Relaxed surfaces of La2RhBr2 (P-3m1)

Miller indices refer to the conventional cell with roughly a = 4.2 Å, c = 10.3 Å. A slab's termination, or an adsorbate's site, needn't be the most stable one. Unless it was free, the lattice is the bulk crystal's, which may come from another functional.

A (0001) slab (4 Br, 4 La and 2 Rh atoms), relaxed in r2SCAN+D4:
10
Lattice="4.1775 0 0 -2.0887 3.6178 0 0 0 33.2585" pbc="T T F"
Br 0 2.412 7.804
La 2.089 1.206 9.778
Rh 0 0 11.428
La 0 2.412 13.079
Br 2.089 1.206 15.042
Br 0 2.412 18.216
La 2.089 1.206 20.18
Rh 0 0 21.83
La 0 2.412 23.481
Br 2.089 1.206 25.455
